Relaxed surfaces of Cu2SiSe3 (Cc)

Miller indices refer to the conventional cell with roughly a = 6.7 Å, b = 11.7 Å, c = 6.7 Å, beta = 108.5°. A slab's termination, or an adsorbate's site, needn't be the most stable one. Unless it was free, the lattice is the bulk crystal's, which may come from another functional.

A (010) slab with H added as an adsorbate (8 Cu, 1 H, 12 Se and 4 Si atoms), relaxed in RPBE with the first 16 atoms held:
25
Lattice="6.8256 0 0 -2.1556 6.4968 0 0 0 24.2495" pbc="T T F"
Se 3.423 2.353 5.554
Se -1.101 5.89 5.743
Cu 5.285 3.632 6.468
Si 2.937 0.373 6.577
Cu 2.326 2.854 7.639
Se 2.228 5.563 7.762
Cu 4.537 6.415 7.822
Se -0.09 2.408 7.986
Cu 3.446 0.002 9.837
Se 3.404 2.451 9.854
Si 5.614 3.094 9.865
Se -1.086 5.552 9.938
Se -0.008 2.303 11.812
Cu 2.368 3.251 11.912
Se 2.327 5.7 11.895
Si 4.536 6.342 11.885
Se -1.112 5.713 13.79
Se 3.318 2.446 13.951
Cu 1.257 6.492 14.052
Cu 5.567 3.31 14.226
Cu 6.361 0.279 15.375
Si 2.186 3.292 15.836
Se -0.005 2.552 16.112
Se 2.192 5.61 16.086
H 2.967 2.74 16.982

A (010) slab (8 Cu, 12 Se and 4 Si atoms), relaxed in RPBE with the first 16 atoms held:
24
Lattice="6.8256 0 0 -2.1556 6.4968 0 0 0 24.2495" pbc="T T F"
Se 3.423 2.353 5.554
Se -1.101 5.89 5.743
Cu 5.285 3.632 6.468
Si 2.937 0.373 6.577
Cu 2.326 2.854 7.639
Se 2.228 5.563 7.762
Cu 4.537 6.415 7.822
Se -0.09 2.408 7.986
Cu 3.446 0.002 9.837
Se 3.404 2.451 9.854
Si 5.614 3.094 9.865
Se -1.086 5.552 9.938
Se -0.008 2.303 11.812
Cu 2.368 3.251 11.912
Se 2.327 5.7 11.895
Si 4.536 6.342 11.885
Se -1.161 5.656 13.758
Cu 5.598 3.172 13.933
Se 3.303 2.316 13.991
Cu 1.256 6.083 14.124
Si 1.866 3.653 15.155
Cu 6.389 0.401 15.279
Se -0.01 2.665 16.002
Se 2.373 5.621 16.201
